Relaxed surfaces of VBO4 (I-4)

Miller indices refer to the conventional cell with roughly a = 4.6 Å, c = 7.0 Å. A slab's termination, or an adsorbate's site, needn't be the most stable one. Unless it was free, the lattice is the bulk crystal's, which may come from another functional.

A (100) slab (3 B, 12 O and 3 V atoms), relaxed in r2SCAN:
18
Lattice="4.8209 0 0 0 7.2261 0 0 0 22.0102" pbc="T T F"
O 0.437 6.443 7.348
O 3.141 0.839 8.076
V 4.669 0.034 8.549
B 2.336 1.549 8.904
O 1.016 1.286 9.072
O 2.893 2.574 9.67
O 4.364 6.239 9.916
O 1.105 4.537 10.564
V 2.41 3.579 11.005
B 0 5.439 11.005
O 3.715 4.537 11.446
O 0.457 6.239 12.094
O 1.928 2.574 12.34
O 3.805 1.286 12.938
B 2.485 1.549 13.107
V 0.152 0.034 13.461
O 1.68 0.839 13.934
O 4.384 6.443 14.663

A (100) slab with H2O added as an adsorbate (6 B, 2 H, 25 O and 6 V atoms), relaxed in r2SCAN with the first 20 atoms held:
39
Lattice="4.8209 7.2261 0 -4.8209 7.2261 0 0 0 22.0102" pbc="T T F"
O 0.437 6.443 6.098
O 0.437 13.67 6.098
O -1.68 8.065 6.826
O 3.141 8.065 6.826
V -0.152 7.26 7.299
V 4.669 7.26 7.299
B -2.485 8.775 7.654
B 2.336 8.775 7.654
O -3.805 8.512 7.822
O 1.016 8.512 7.822
O -1.928 9.8 8.42
O 2.893 9.8 8.42
O -0.457 6.239 8.666
O -0.457 13.465 8.666
O 1.105 4.537 9.314
O 1.105 11.763 9.314
B 0 5.439 9.755
V -2.41 10.805 9.755
V 2.41 10.805 9.755
B 0 12.665 9.755
O -1.098 4.548 10.233
O -1.107 11.759 10.199
O 0.498 6.271 10.818
O 0.446 13.454 10.856
O -2.906 9.801 11.092
O 1.934 9.828 11.079
O -1.037 8.493 11.674
O 3.764 8.487 11.77
B -2.357 8.759 11.842
B 2.508 8.991 12.124
V -4.706 7.253 12.219
V 0.165 7.267 12.189
O -3.16 8.053 12.673
O 1.588 8.159 12.766
H -1.412 3.676 13.047
O -0.444 6.371 13.342
O -1.937 2.919 13.352
O -0.414 13.637 13.441
H 2.087 10.497 13.77

A (100) slab with H2O added as an adsorbate (6 B, 2 H, 25 O and 6 V atoms), relaxed in r2SCAN with the first 20 atoms held:
39
Lattice="4.8209 7.2261 0 -4.8209 7.2261 0 0 0 22.0102" pbc="T T F"
O 0.437 6.443 6.098
O 0.437 13.67 6.098
O -1.68 8.065 6.826
O 3.141 8.065 6.826
V -0.152 7.26 7.299
V 4.669 7.26 7.299
B -2.485 8.775 7.654
B 2.336 8.775 7.654
O -3.805 8.512 7.822
O 1.016 8.512 7.822
O -1.928 9.8 8.42
O 2.893 9.8 8.42
O -0.457 6.239 8.666
O -0.457 13.465 8.666
O 1.105 4.537 9.314
O 1.105 11.763 9.314
B 0 5.439 9.755
V -2.41 10.805 9.755
V 2.41 10.805 9.755
B 0 12.665 9.755
O -1.104 4.542 10.192
O -1.105 11.758 10.192
O 0.447 6.255 10.847
O 0.426 13.478 10.838
O 2.026 9.735 11.066
O -2.874 9.817 11.103
O 3.902 8.435 11.727
O -1.027 8.512 11.747
B 2.59 8.711 11.843
B -2.352 8.81 11.915
V 0.176 7.279 12.206
V -4.594 7.133 12.313
O 1.723 8.032 12.659
O -3.173 8.175 12.777
O -3.02 5.447 13.018
H -2.151 5.785 13.3
O -0.416 6.451 13.424
O 4.217 6.435 13.457
H 1.391 12.306 13.808

A (100) slab with NH3 added as an adsorbate (6 B, 3 H, 1 N, 24 O and 6 V atoms), relaxed in r2SCAN with the first 20 atoms held:
40
Lattice="4.8209 7.2261 0 -4.8209 7.2261 0 0 0 22.0102" pbc="T T F"
O 0.437 6.443 6.098
O 0.437 13.67 6.098
O -1.68 8.065 6.826
O 3.141 8.065 6.826
V -0.152 7.26 7.299
V 4.669 7.26 7.299
B -2.485 8.775 7.654
B 2.336 8.775 7.654
O -3.805 8.512 7.822
O 1.016 8.512 7.822
O -1.928 9.8 8.42
O 2.893 9.8 8.42
O -0.457 6.239 8.666
O -0.457 13.465 8.666
O 1.105 4.537 9.314
O 1.105 11.763 9.314
B 0 5.439 9.755
V -2.41 10.805 9.755
V 2.41 10.805 9.755
B 0 12.665 9.755
O -1.108 4.533 10.198
O -1.097 11.775 10.236
O 0.501 13.498 10.817
O 0.439 6.222 10.865
O -2.883 9.824 11.07
O 1.921 9.799 11.095
O 3.796 8.501 11.688
O -1.043 8.5 11.813
B 2.475 8.761 11.845
V -4.64 7.269 12.192
V 0.118 7.258 12.223
B -2.301 9.054 12.187
O 1.668 8.055 12.677
O -3.225 8.151 12.776
H -1.342 10.921 12.982
N -1.993 10.213 13.323
O -0.419 13.596 13.352
O -0.399 6.435 13.469
H 1.969 3.464 13.589
H -1.596 9.795 14.16

A (100) slab (6 B, 24 O and 6 V atoms), relaxed in r2SCAN with the first 20 atoms held:
36
Lattice="4.8209 7.2261 0 -4.8209 7.2261 0 0 0 22.0102" pbc="T T F"
O 0.437 6.443 6.098
O 0.437 13.67 6.098
O -1.68 8.065 6.826
O 3.141 8.065 6.826
V -0.152 7.26 7.299
V 4.669 7.26 7.299
B -2.485 8.775 7.654
B 2.336 8.775 7.654
O -3.805 8.512 7.822
O 1.016 8.512 7.822
O -1.928 9.8 8.42
O 2.893 9.8 8.42
O -0.457 6.239 8.666
O -0.457 13.465 8.666
O 1.105 4.537 9.314
O 1.105 11.763 9.314
B 0 5.439 9.755
V -2.41 10.805 9.755
V 2.41 10.805 9.755
B 0 12.665 9.755
O -1.106 4.536 10.196
O -1.106 11.763 10.196
O 0.457 6.238 10.844
O 0.457 13.464 10.844
O -2.897 9.799 11.089
O 1.925 9.8 11.089
O -1.022 8.509 11.689
O 3.799 8.509 11.686
B -2.342 8.774 11.856
B 2.48 8.774 11.855
V -4.673 7.258 12.211
V 0.148 7.258 12.211
O -3.148 8.067 12.685
O 1.675 8.066 12.684
O -0.438 6.44 13.412
O -0.441 13.668 13.412
